Relaxed structures from a DFT study of F on C's site at the C core of the basal 30° Shockley partial in SiC (P63mc)

They can include metastable forms and reference structures, such as a clean host or a free molecule. Learned potentials proposed many of the starting structures, and made any amorphous part.

The defect in the dipole's cell (C447FSi448, charge +1), relaxed in r2SCAN:
896
Lattice="19.1785 -20.1684 -0.681 18.2296 20.1684 0.7312 0 0 12.3107" pbc="T T T"
Si 11.988 0.33 0.04
Si 20.821 -2.2 0.129
C 15.388 -0.332 0.07
C 17.268 -17.957 0.194
Si 20.832 -17.333 0.198
C 20.898 -5.353 0.24
Si 19.109 -4.73 0.226
C 19.053 -2.834 0.153
C 24.433 -2.8 0.183
Si 15.495 -2.223 0.183
Si 26.209 -2.137 0.196
C 15.551 -15.434 0.286
C 20.887 -15.443 0.251
Si 19.112 -14.809 0.261
C 19.141 -12.914 0.291
C 24.501 -12.927 0.315
Si 15.585 -12.289 0.324
Si 20.925 -12.29 0.292
C 15.592 -10.402 0.323
C 20.932 -10.398 0.302
Si 17.37 -9.773 0.301
Si 22.714 -9.762 0.323
C 17.362 -7.879 0.282
C 22.707 -7.861 0.317
Si 15.584 -7.262 0.297
Si 20.92 -7.244 0.282
C 15.561 -5.375 0.268
Si 13.786 -4.758 0.307
Si 24.474 -4.696 0.277
C 13.736 -2.861 0.263
C 13.805 -12.902 0.364
C 10.257 -10.387 0.427
C 26.288 -10.405 0.385
Si 12.037 -9.774 0.374
C 12.033 -7.884 0.355
Si 10.255 -7.284 0.415
Si 26.285 -7.212 0.392
C 10.251 -5.382 0.425
C 26.281 -5.3 0.358
Si 10.241 -2.648 0.433
Si 28.07 -9.769 0.451
C 28.067 -7.857 0.477
Si 8.452 -4.814 0.506
Si 29.895 -4.699 0.544
F 10.169 -0.429 0.513
C 31.672 -5.351 0.597
C 8.468 -2.902 0.563
C 29.939 -2.802 0.604
C 3.224 -2.842 0.669
Si 5.001 -2.22 0.655
Si 31.752 -2.192 0.691
C 5.093 -0.325 0.75
Si 8.494 0.311 0.736
C 31.879 -0.297 0.838
Si 3.329 0.313 0.777
Si 35.418 0.321 0.84
Si 30.141 0.344 0.911
C 3.427 2.202 0.877
Si 7.023 2.804 0.946
C 8.845 2.109 1.004
C 30.201 2.243 1.026
Si 33.737 2.845 0.962
C 7.089 4.687 1
Si 5.297 5.341 0.967
Si 7.111 7.861 1.042
Si 28.479 2.972 1.142
Si 10.693 5.295 1.123
Si 32.016 5.374 1.07
C 10.688 7.206 1.125
C 28.49 4.829 1.163
Si 26.71 5.421 1.24
C 26.708 7.3 1.232
Si 12.472 7.852 1.205
Si 28.488 7.905 1.172
C 12.464 9.751 1.216
Si 24.925 10.399 1.228
C 24.929 12.284 1.224
Si 12.472 12.922 1.249
C 24.998 2.253 1.314
C 12.493 4.676 1.253
C 23.183 4.754 1.321
Si 16.079 5.35 1.324
Si 21.405 5.373 1.341
C 16.052 7.244 1.282
C 21.384 7.265 1.309
Si 17.829 7.876 1.303
Si 23.154 7.897 1.284
C 17.818 9.765 1.292
C 23.15 9.778 1.266
Si 14.248 10.389 1.262
Si 19.596 10.399 1.293
C 14.252 12.289 1.283
C 19.603 12.293 1.301
Si 17.826 12.915 1.31
Si 23.156 12.909 1.271
C 17.852 14.804 1.342
C 23.175 14.796 1.303
Si 16.079 15.438 1.34
Si 21.407 15.432 1.34
Si 25.075 0.353 1.435
C 14.335 2.184 1.417
C 19.706 2.215 1.424
Si 12.522 2.792 1.368
Si 17.92 2.838 1.422
Si 23.225 2.865 1.37
C 17.866 4.725 1.355
C 16.131 17.333 1.402
Si 17.92 17.964 1.42
C 23.344 -0.297 1.523
Si 19.809 0.321 1.529
C 18.001 19.859 1.499
C 18.058 -0.323 1.565
Si 14.473 0.296 1.59
C 19.93 -17.959 1.723
Si 18.164 -17.329 1.741
C 16.394 -2.847 1.723
C 21.731 -2.823 1.691
Si 18.154 -2.211 1.679
Si 23.503 -2.181 1.687
C 12.65 -0.364 1.665
C 18.214 -15.439 1.794
Si 16.445 -14.806 1.824
Si 21.788 -14.813 1.8
C 21.818 -12.915 1.829
Si 18.251 -12.29 1.834
C 18.26 -10.402 1.839
Si 20.039 -9.768 1.838
C 14.699 -7.884 1.845
C 20.031 -7.872 1.823
Si 18.25 -7.254 1.814
C 18.227 -5.365 1.776
C 23.583 -5.335 1.818
Si 16.446 -4.742 1.788
Si 21.785 -4.718 1.773
C 27.207 -2.721 1.815
Si 12.848 -2.25 1.8
C 16.471 -12.912 1.854
Si 12.924 -12.276 1.913
Si 23.605 -12.293 1.852
C 12.928 -10.396 1.905
C 23.61 -10.397 1.869
Si 14.705 -9.776 1.866
Si 25.394 -9.76 1.914
C 25.388 -7.849 1.92
Si 12.922 -7.28 1.885
Si 23.599 -7.23 1.86
C 12.907 -5.392 1.868
Si 27.191 -4.654 1.903
Si 9.364 -9.775 1.974
C 9.363 -7.892 1.96
Si 7.585 -7.284 2.027
Si 28.965 -7.224 2.034
Si 11.137 -4.81 1.981
C 11.094 -2.878 1.998
C 7.591 -5.402 2.056
C 28.975 -5.319 2.051
Si 5.826 -4.754 2.114
Si 29.051 -2.159 2.144
Si 32.58 -4.723 2.161
C 5.866 -2.859 2.176
C 32.631 -2.826 2.229
Si 7.636 -2.263 2.158
Si 2.346 -2.208 2.22
Si 34.429 -2.201 2.268
C 7.768 -0.367 2.264
C 2.424 -0.313 2.296
Si 0.665 0.319 2.318
Si 5.975 0.296 2.313
Si 27.635 0.55 2.347
C 34.518 -0.306 2.367
Si 32.76 0.329 2.403
Si 4.331 2.826 2.437
C 29.274 -0.293 2.455
C 6.114 2.179 2.456
C 32.844 2.22 2.497
C 4.391 4.715 2.491
Si 9.781 2.735 2.644
Si 31.091 2.861 2.566
C 9.789 4.643 2.63
C 31.124 4.751 2.614
Si 7.997 5.312 2.567
C 8.007 7.22 2.587
C 27.62 2.37 2.705
Si 29.37 5.418 2.694
C 29.376 7.297 2.703
Si 9.792 7.849 2.654
C 9.787 9.753 2.68
Si 11.569 10.392 2.746
Si 25.852 2.918 2.824
C 25.827 4.792 2.797
Si 13.396 5.329 2.798
Si 24.055 5.397 2.844
C 13.374 7.227 2.758
C 18.721 7.255 2.848
C 24.043 7.284 2.82
Si 15.155 7.866 2.809
Si 20.494 7.885 2.845
Si 25.818 7.904 2.777
C 15.143 9.757 2.806
C 20.486 9.771 2.83
C 25.815 9.781 2.759
Si 16.925 10.394 2.829
Si 22.261 10.402 2.81
C 11.569 12.299 2.772
C 16.931 12.29 2.844
C 22.268 12.292 2.813
Si 15.151 12.915 2.831
Si 20.493 12.915 2.841
C 11.603 2.131 2.896
C 22.357 2.23 2.927
Si 15.243 2.825 2.948
Si 20.579 2.848 2.949
C 15.191 4.711 2.863
C 20.528 4.736 2.891
Si 18.748 5.362 2.887
C 15.177 14.807 2.864
C 20.516 14.802 2.873
Si 18.747 15.436 2.89
C 18.795 17.33 2.948
C 26.054 -0.247 2.989
Si 22.449 0.335 3.042
C 17.038 2.205 2.97
C 15.404 -0.338 3.12
C 20.702 -0.312 3.086
Si 17.157 0.311 3.08
C 19.053 -2.835 3.232
Si 20.818 -2.199 3.208
C 17.268 -17.956 3.27
Si 20.829 -17.331 3.275
C 20.885 -15.441 3.329
Si 19.11 -14.808 3.338
C 15.569 -5.379 3.343
C 20.898 -5.354 3.318
Si 19.109 -4.73 3.304
C 13.749 -2.87 3.325
C 24.449 -2.787 3.259
Si 15.501 -2.228 3.252
Si 26.237 -2.117 3.279
Si 11.784 0.254 3.293
C 15.552 -15.434 3.363
C 13.806 -12.903 3.441
C 19.14 -12.913 3.369
C 24.498 -12.923 3.393
Si 15.585 -12.29 3.401
Si 20.924 -12.289 3.37
C 15.594 -10.405 3.399
C 20.932 -10.398 3.38
Si 17.371 -9.774 3.378
Si 22.714 -9.763 3.401
C 12.034 -7.896 3.433
C 17.365 -7.881 3.359
C 22.706 -7.863 3.394
Si 15.588 -7.266 3.375
Si 20.92 -7.245 3.361
C 26.283 -5.3 3.434
Si 13.794 -4.766 3.386
Si 24.48 -4.69 3.354
C 10.256 -10.388 3.505
C 26.288 -10.404 3.462
Si 12.038 -9.78 3.452
Si 28.071 -9.768 3.529
Si 10.252 -7.302 3.493
Si 26.286 -7.211 3.469
C 10.245 -5.429 3.505
C 28.067 -7.856 3.554
Si 8.473 -4.797 3.597
Si 29.893 -4.7 3.626
Si 10.221 -2.324 3.628
C 31.672 -5.352 3.676
C 8.471 -2.92 3.66
C 3.214 -2.845 3.745
C 29.935 -2.804 3.694
Si 4.987 -2.222 3.736
Si 31.747 -2.187 3.776
C 5.062 -0.327 3.817
Si 3.311 0.314 3.848
C 31.859 -0.293 3.934
Si 8.582 0.269 3.894
Si 35.419 0.321 3.916
Si 30.101 0.352 4.006
C 3.421 2.203 3.955
Si 7.027 2.808 4.036
Si 33.737 2.846 4.039
Si 5.295 5.346 4.047
C 8.807 2.139 4.098
C 30.204 2.241 4.11
C 7.079 4.695 4.08
Si 32.017 5.374 4.147
Si 7.11 7.861 4.121
C 10.212 -0.511 4.156
Si 28.474 2.928 4.229
C 28.486 4.804 4.244
Si 10.7 5.298 4.202
C 10.69 7.21 4.201
C 12.503 4.687 4.327
Si 26.712 5.415 4.318
C 26.709 7.296 4.309
Si 12.473 7.853 4.282
Si 28.486 7.905 4.25
C 12.465 9.752 4.293
C 23.149 9.777 4.344
Si 14.249 10.39 4.339
Si 24.925 10.398 4.307
C 24.928 12.282 4.303
Si 12.472 12.923 4.326
Si 23.155 12.907 4.349
C 24.998 2.262 4.388
Si 12.542 2.797 4.428
Si 23.225 2.866 4.445
C 17.865 4.725 4.432
C 23.182 4.755 4.398
Si 16.079 5.35 4.402
Si 21.405 5.373 4.418
C 16.052 7.245 4.359
C 21.383 7.265 4.386
Si 17.828 7.876 4.381
Si 23.153 7.896 4.361
C 17.818 9.765 4.37
Si 19.596 10.399 4.371
C 14.253 12.29 4.36
C 19.603 12.292 4.379
Si 17.826 12.915 4.388
C 17.852 14.804 4.419
C 23.171 14.792 4.381
Si 16.079 15.438 4.418
Si 21.404 15.43 4.418
Si 25.114 0.37 4.496
C 14.36 2.19 4.489
C 19.706 2.215 4.502
Si 17.92 2.837 4.5
C 16.131 17.333 4.479
Si 17.919 17.964 4.497
C 18.049 -0.321 4.643
C 23.363 -0.289 4.584
Si 19.804 0.32 4.607
C 18 19.859 4.575
C 12.85 -0.371 4.724
Si 14.543 0.297 4.652
C 19.928 -17.959 4.801
Si 18.162 -17.329 4.819
Si 21.786 -4.716 4.849
C 16.392 -2.846 4.801
C 21.734 -2.82 4.766
Si 18.152 -2.21 4.757
Si 23.507 -2.174 4.759
C 18.213 -15.439 4.872
Si 16.444 -14.806 4.903
Si 21.786 -14.809 4.878
C 16.47 -12.912 4.932
C 21.816 -12.913 4.907
Si 18.251 -12.29 4.912
Si 23.604 -12.292 4.931
C 18.26 -10.402 4.917
C 23.61 -10.396 4.948
Si 14.709 -9.781 4.944
Si 20.039 -9.768 4.916
C 14.708 -7.896 4.923
C 20.032 -7.872 4.901
Si 18.25 -7.255 4.892
Si 23.599 -7.23 4.936
C 12.932 -5.424 4.941
C 18.227 -5.365 4.855
C 23.583 -5.335 4.892
Si 16.446 -4.741 4.867
C 27.198 -2.731 4.896
Si 12.879 -2.266 4.875
Si 12.924 -12.277 4.991
C 12.929 -10.398 4.984
Si 25.394 -9.759 4.992
C 9.362 -7.898 5.042
C 25.389 -7.848 4.997
Si 12.934 -7.293 4.961
Si 11.159 -4.846 5.027
Si 27.189 -4.658 4.982
C 11.171 -3.016 5.024
Si 9.364 -9.777 5.054
Si 7.586 -7.281 5.106
Si 28.965 -7.226 5.112
C 7.589 -5.405 5.133
C 28.973 -5.322 5.13
Si 5.825 -4.757 5.191
Si 32.582 -4.724 5.238
Si 7.597 -2.248 5.223
Si 29.022 -2.148 5.223
C 5.841 -2.869 5.253
C 32.636 -2.828 5.305
Si 2.344 -2.208 5.3
Si 34.432 -2.201 5.345
C 7.61 -0.357 5.331
C 2.42 -0.313 5.375
C 34.527 -0.306 5.443
Si 0.662 0.319 5.397
Si 5.92 0.304 5.391
C 29.161 -0.262 5.516
Si 32.773 0.331 5.473
C 6.095 2.188 5.534
Si 4.326 2.834 5.517
C 32.848 2.221 5.574
Si 31.095 2.863 5.641
C 4.385 4.721 5.569
Si 8.002 5.311 5.642
Si 9.8 2.738 5.701
C 9.797 4.65 5.706
C 31.126 4.752 5.691
C 8.008 7.221 5.664
Si 9.792 7.85 5.732
C 27.591 2.373 5.778
Si 29.371 5.421 5.763
C 13.375 7.231 5.836
C 29.377 7.298 5.778
C 9.787 9.754 5.757
C 25.814 9.778 5.837
Si 11.569 10.392 5.823
C 10.25 -0.52 5.917
Si 25.837 2.929 5.899
C 15.192 4.714 5.943
C 25.821 4.799 5.877
Si 13.398 5.332 5.876
Si 24.051 5.4 5.922
C 18.721 7.255 5.926
C 24.041 7.285 5.898
Si 15.155 7.867 5.887
Si 20.494 7.884 5.923
Si 25.816 7.902 5.854
C 15.144 9.758 5.884
C 20.486 9.771 5.908
Si 16.925 10.394 5.907
Si 22.261 10.402 5.888
C 11.569 12.299 5.85
C 16.932 12.29 5.921
C 22.267 12.291 5.892
Si 15.152 12.915 5.909
Si 20.493 12.914 5.919
C 15.179 14.806 5.941
C 25.947 -0.285 6.045
C 11.643 2.152 5.95
C 22.36 2.23 6.005
Si 15.246 2.826 6.023
Si 20.58 2.847 6.027
C 20.528 4.736 5.969
Si 18.747 5.361 5.965
C 20.515 14.801 5.952
Si 18.746 15.436 5.969
C 18.793 17.33 6.027
Si 22.459 0.336 6.111
Si 27.59 0.554 6.141
C 17.042 2.207 6.05
C 15.42 -0.332 6.217
C 20.707 -0.311 6.162
Si 11.882 0.261 6.188
Si 17.16 0.312 6.173
C 17.268 -17.957 6.35
C 19.053 -2.834 6.31
C 24.432 -2.8 6.338
Si 15.504 -2.221 6.336
Si 20.82 -2.199 6.285
Si 20.828 -17.329 6.354
C 15.551 -15.434 6.442
C 20.884 -15.44 6.406
Si 19.11 -14.808 6.417
C 19.14 -12.913 6.447
Si 20.924 -12.289 6.448
C 17.365 -7.881 6.438
Si 20.92 -7.244 6.438
C 15.57 -5.379 6.422
C 20.898 -5.353 6.396
Si 19.109 -4.729 6.382
Si 24.474 -4.696 6.432
C 13.759 -2.871 6.414
Si 26.209 -2.137 6.351
C 13.805 -12.903 6.52
C 24.501 -12.927 6.47
Si 15.585 -12.29 6.48
C 15.594 -10.405 6.48
C 20.932 -10.398 6.458
C 26.288 -10.404 6.54
Si 12.038 -9.778 6.531
Si 17.371 -9.774 6.457
Si 22.714 -9.762 6.479
C 12.035 -7.896 6.51
C 22.707 -7.861 6.472
Si 15.588 -7.265 6.452
Si 26.285 -7.211 6.547
C 26.281 -5.3 6.513
Si 13.794 -4.763 6.46
Si 10.261 -2.325 6.507
C 10.257 -10.39 6.584
Si 28.071 -9.768 6.607
C 28.067 -7.857 6.633
Si 10.253 -7.294 6.572
C 10.249 -5.427 6.574
Si 8.482 -4.784 6.659
Si 29.895 -4.699 6.699
C 8.49 -2.904 6.706
C 31.673 -5.351 6.753
C 3.212 -2.846 6.825
C 29.939 -2.802 6.759
Si 4.983 -2.219 6.814
Si 31.753 -2.192 6.846
Si 8.67 0.233 6.804
C 5.039 -0.326 6.905
Si 3.304 0.316 6.934
C 31.879 -0.297 6.994
Si 35.418 0.321 6.997
C 3.416 2.205 7.033
Si 30.142 0.344 7.066
Si 7.047 2.786 7.101
Si 33.737 2.845 7.118
Si 5.301 5.339 7.123
C 8.847 2.11 7.156
C 30.202 2.243 7.181
C 7.089 4.684 7.154
Si 32.016 5.374 7.225
Si 7.111 7.861 7.197
Si 28.48 2.972 7.297
C 28.49 4.828 7.318
Si 10.7 5.3 7.278
C 10.69 7.213 7.279
Si 28.487 7.903 7.329
C 12.503 4.692 7.406
Si 26.71 5.42 7.396
C 16.052 7.245 7.438
C 26.708 7.298 7.387
Si 12.473 7.854 7.36
Si 23.153 7.896 7.44
C 12.465 9.753 7.371
C 17.818 9.765 7.448
C 23.149 9.777 7.422
Si 14.249 10.39 7.417
Si 19.596 10.399 7.449
Si 24.925 10.398 7.385
C 14.253 12.29 7.438
C 24.928 12.281 7.382
Si 12.472 12.923 7.404
Si 23.156 12.907 7.428
C 24.998 2.253 7.47
Si 12.54 2.8 7.494
Si 23.224 2.865 7.525
C 17.865 4.726 7.512
C 23.182 4.753 7.476
Si 16.079 5.351 7.48
Si 21.405 5.373 7.496
C 21.383 7.265 7.464
Si 17.828 7.876 7.459
C 19.603 12.292 7.457
Si 17.826 12.915 7.466
C 17.852 14.804 7.498
C 23.171 14.79 7.46
Si 16.079 15.438 7.496
Si 21.405 15.43 7.496
Si 25.074 0.353 7.591
C 14.354 2.192 7.565
C 19.707 2.216 7.581
Si 17.921 2.837 7.578
C 16.131 17.333 7.559
Si 17.919 17.964 7.577
C 18.057 -0.321 7.726
C 23.342 -0.297 7.679
Si 14.486 0.299 7.721
Si 19.808 0.321 7.688
C 18 19.859 7.658
C 21.73 -2.822 7.847
Si 18.153 -2.21 7.837
Si 23.502 -2.181 7.842
C 12.741 -0.351 7.785
C 19.929 -17.959 7.88
Si 18.164 -17.329 7.897
C 18.227 -5.365 7.933
Si 16.446 -4.74 7.943
Si 21.784 -4.718 7.929
C 16.393 -2.845 7.883
Si 12.844 -2.237 7.936
C 18.214 -15.439 7.95
Si 16.445 -14.805 7.98
Si 21.788 -14.812 7.954
C 16.47 -12.912 8.011
C 21.817 -12.915 7.985
Si 18.251 -12.29 7.991
Si 23.605 -12.293 8.007
C 18.26 -10.402 7.995
C 23.61 -10.397 8.025
Si 14.706 -9.775 8.021
Si 20.039 -9.768 7.994
C 14.7 -7.886 8
C 20.031 -7.872 7.979
Si 12.923 -7.275 8.035
Si 18.25 -7.254 7.97
Si 23.598 -7.23 8.016
C 12.911 -5.395 8.016
C 23.582 -5.335 7.973
C 27.207 -2.721 7.97
Si 12.924 -12.276 8.07
C 12.928 -10.397 8.062
Si 9.364 -9.774 8.132
Si 25.394 -9.76 8.069
C 9.363 -7.894 8.121
C 25.388 -7.849 8.075
Si 11.137 -4.778 8.08
Si 27.191 -4.654 8.059
C 11.111 -2.898 8.071
Si 7.589 -7.275 8.18
Si 28.965 -7.224 8.189
C 7.597 -5.398 8.205
C 28.975 -5.319 8.207
Si 5.834 -4.75 8.263
Si 32.58 -4.723 8.316
C 5.864 -2.86 8.322
Si 7.64 -2.24 8.276
Si 29.051 -2.159 8.3
C 32.631 -2.826 8.385
Si 2.346 -2.208 8.379
Si 34.429 -2.201 8.425
C 7.72 -0.356 8.354
Si 5.982 0.294 8.43
C 2.422 -0.313 8.462
C 34.519 -0.306 8.524
Si 0.665 0.319 8.48
Si 27.635 0.55 8.502
C 29.274 -0.293 8.611
Si 32.76 0.329 8.559
C 6.111 2.181 8.604
Si 4.336 2.827 8.588
C 4.39 4.717 8.645
C 32.844 2.219 8.652
Si 31.091 2.861 8.722
Si 8.002 5.309 8.715
C 8.008 7.22 8.741
Si 9.795 2.726 8.765
C 9.794 4.646 8.78
C 31.124 4.751 8.77
Si 29.37 5.418 8.85
Si 9.792 7.849 8.809
C 9.787 9.753 8.836
C 27.62 2.37 8.86
C 13.374 7.229 8.917
C 29.376 7.297 8.859
Si 25.817 7.903 8.933
C 25.815 9.779 8.915
Si 11.569 10.392 8.901
C 11.569 12.299 8.928
C 11.634 2.164 9.024
Si 25.852 2.918 8.979
C 15.19 4.712 9.021
C 20.527 4.736 9.047
C 25.827 4.792 8.953
Si 13.396 5.329 8.953
Si 18.746 5.361 9.043
Si 24.054 5.397 8.999
C 18.721 7.255 9.004
C 24.043 7.283 8.976
Si 15.154 7.866 8.965
Si 20.494 7.884 9.001
C 15.143 9.758 8.962
C 20.486 9.771 8.986
Si 16.925 10.394 8.985
Si 22.261 10.402 8.966
C 16.931 12.29 8.999
C 22.267 12.292 8.97
Si 15.152 12.915 8.987
Si 20.493 12.915 8.997
C 15.177 14.807 9.02
C 20.516 14.802 9.03
Si 18.747 15.436 9.047
C 26.054 -0.247 9.144
C 17.038 2.205 9.128
C 22.356 2.23 9.084
Si 15.243 2.825 9.097
Si 20.578 2.848 9.105
C 18.795 17.33 9.106
C 20.7 -0.311 9.245
Si 17.15 0.311 9.243
Si 22.448 0.336 9.199
C 15.395 -0.334 9.282
Si 11.792 0.276 9.285
C 17.268 -17.957 9.427
Si 20.833 -17.333 9.43
C 19.051 -2.834 9.39
C 24.449 -2.787 9.415
Si 15.492 -2.222 9.408
Si 20.817 -2.199 9.365
Si 26.237 -2.118 9.435
C 15.552 -15.434 9.519
C 20.887 -15.443 9.484
Si 19.112 -14.809 9.494
C 19.141 -12.914 9.524
C 24.5 -12.925 9.548
Si 20.925 -12.29 9.525
C 20.932 -10.398 9.536
Si 17.37 -9.772 9.534
C 17.362 -7.878 9.515
Si 15.585 -7.261 9.528
Si 20.92 -7.245 9.516
C 15.563 -5.374 9.498
C 20.897 -5.354 9.475
Si 13.787 -4.754 9.53
Si 19.107 -4.729 9.46
Si 24.48 -4.69 9.509
C 13.735 -2.86 9.485
C 13.806 -12.902 9.598
Si 15.585 -12.288 9.557
C 15.593 -10.402 9.556
C 26.288 -10.405 9.618
Si 12.037 -9.774 9.607
Si 22.714 -9.763 9.557
C 12.034 -7.888 9.587
C 22.706 -7.863 9.55
Si 10.256 -7.281 9.641
Si 26.286 -7.211 9.624
C 10.253 -5.4 9.643
C 26.283 -5.3 9.589
Si 10.23 -2.248 9.624
C 10.24 -0.472 9.598
C 10.257 -10.386 9.662
Si 28.071 -9.768 9.684
C 28.067 -7.857 9.71
Si 8.48 -4.774 9.733
C 31.672 -5.352 9.831
Si 29.893 -4.7 9.782
C 8.485 -2.9 9.791
C 29.935 -2.804 9.849
C 3.224 -2.842 9.902
Si 5.003 -2.221 9.882
Si 31.747 -2.187 9.931
Si 8.673 0.258 9.915
C 5.097 -0.327 9.973
Si 3.333 0.312 10.007
C 31.859 -0.293 10.09
Si 35.42 0.321 10.074
C 3.428 2.201 10.109
Si 30.101 0.352 10.161
C 8.824 2.137 10.233
Si 7.041 2.799 10.171
Si 33.738 2.846 10.195
C 7.083 4.691 10.231
Si 5.298 5.343 10.198
C 30.204 2.241 10.265
Si 32.017 5.375 10.303
Si 7.11 7.86 10.274
Si 28.474 2.928 10.384
C 28.486 4.804 10.4
Si 10.697 5.295 10.351
C 10.689 7.207 10.358
Si 12.472 7.852 10.439
Si 28.487 7.907 10.406
C 12.464 9.751 10.449
C 24.998 2.262 10.544
C 12.499 4.683 10.489
Si 26.712 5.416 10.474
C 16.051 7.244 10.516
C 21.384 7.266 10.541
C 26.709 7.297 10.465
Si 17.828 7.876 10.537
Si 23.154 7.897 10.517
C 17.817 9.765 10.526
C 23.15 9.778 10.5
Si 14.248 10.389 10.495
Si 19.596 10.399 10.526
Si 24.926 10.4 10.461
C 14.252 12.289 10.516
C 19.603 12.292 10.535
C 24.929 12.284 10.457
Si 12.471 12.922 10.482
Si 17.826 12.915 10.543
Si 23.157 12.91 10.504
C 23.175 14.795 10.535
C 14.352 2.189 10.646
Si 12.537 2.794 10.553
Si 23.225 2.866 10.6
C 17.864 4.725 10.59
C 23.182 4.755 10.553
Si 16.077 5.349 10.558
Si 21.405 5.374 10.573
C 17.852 14.804 10.576
Si 16.08 15.438 10.574
Si 21.409 15.432 10.572
C 16.132 17.333 10.636
C 23.363 -0.288 10.74
Si 25.114 0.37 10.651
C 19.703 2.215 10.66
Si 17.917 2.836 10.657
Si 17.92 17.964 10.655
C 18.001 19.859 10.736
C 18.042 -0.321 10.805
Si 14.519 0.3 10.806
Si 19.8 0.32 10.766
C 21.735 -2.82 10.922
Si 18.147 -2.21 10.914
Si 23.508 -2.174 10.915
C 12.779 -0.362 10.874
C 19.932 -17.96 10.956
Si 18.165 -17.33 10.974
C 18.215 -15.44 11.028
Si 21.788 -14.813 11.032
Si 18.248 -7.253 11.048
C 18.223 -5.364 11.011
C 23.584 -5.335 11.048
Si 16.44 -4.739 11.021
Si 21.786 -4.717 11.005
C 16.383 -2.843 10.96
Si 12.867 -2.245 11.028
Si 16.445 -14.806 11.058
C 16.47 -12.912 11.088
C 21.818 -12.915 11.062
Si 12.924 -12.274 11.146
Si 18.251 -12.29 11.068
Si 23.605 -12.293 11.085
C 12.928 -10.393 11.139
C 18.26 -10.401 11.072
C 23.61 -10.397 11.103
Si 14.706 -9.774 11.099
Si 20.039 -9.768 11.071
Si 25.394 -9.76 11.147
C 14.7 -7.885 11.078
C 20.03 -7.872 11.057
Si 12.925 -7.277 11.112
Si 23.599 -7.23 11.092
C 12.915 -5.393 11.095
Si 27.189 -4.658 11.137
C 27.198 -2.731 11.052
Si 9.366 -9.769 11.208
C 9.367 -7.882 11.196
C 25.389 -7.848 11.153
Si 11.147 -4.807 11.155
C 11.119 -2.904 11.172
Si 7.586 -7.279 11.256
Si 28.965 -7.226 11.267
C 7.593 -5.399 11.279
C 28.973 -5.323 11.285
Si 5.829 -4.75 11.341
Si 7.635 -2.245 11.344
Si 32.582 -4.724 11.393
C 5.868 -2.857 11.406
Si 29.022 -2.148 11.378
C 32.636 -2.829 11.46
Si 2.352 -2.208 11.454
Si 34.432 -2.201 11.501
C 7.747 -0.353 11.481
C 2.436 -0.313 11.534
Si 5.98 0.298 11.528
C 34.526 -0.306 11.598
Si 0.671 0.318 11.554
Si 32.772 0.33 11.628
C 29.161 -0.262 11.672
C 6.114 2.182 11.683
C 32.847 2.221 11.73
Si 4.334 2.827 11.667
C 4.391 4.716 11.723
Si 9.771 2.733 11.824
Si 31.095 2.863 11.796
C 31.126 4.753 11.847
Si 7.998 5.31 11.79
C 8.008 7.218 11.819
C 27.591 2.374 11.933
C 9.793 4.639 11.861
Si 29.371 5.421 11.919
C 29.377 7.299 11.933
Si 9.792 7.848 11.887
C 9.787 9.753 11.913
C 25.822 4.8 12.032
Si 13.394 5.326 12.032
C 13.373 7.226 11.995
Si 15.154 7.865 12.043
Si 25.818 7.905 12.009
C 15.143 9.757 12.04
C 25.817 9.783 11.992
Si 11.569 10.392 11.979
Si 22.262 10.403 12.043
C 11.569 12.298 12.006
C 22.268 12.293 12.046
C 11.61 2.128 12.11
Si 25.837 2.929 12.054
C 15.188 4.71 12.101
C 20.529 4.736 12.124
Si 18.748 5.361 12.12
Si 24.052 5.401 12.077
C 18.722 7.255 12.082
C 24.042 7.287 12.053
Si 20.494 7.885 12.078
C 20.486 9.771 12.063
Si 16.925 10.393 12.062
C 16.931 12.29 12.077
Si 15.152 12.914 12.065
Si 20.494 12.915 12.074
C 15.178 14.806 12.097
C 20.518 14.803 12.107
Si 18.748 15.436 12.124
C 25.948 -0.284 12.2
C 17.033 2.205 12.209
C 22.36 2.23 12.16
Si 15.237 2.825 12.18
Si 20.58 2.848 12.182
C 18.798 17.331 12.183
C 20.708 -0.312 12.316
Si 17.147 0.311 12.331
Si 22.459 0.336 12.266
Si 27.59 0.555 12.296
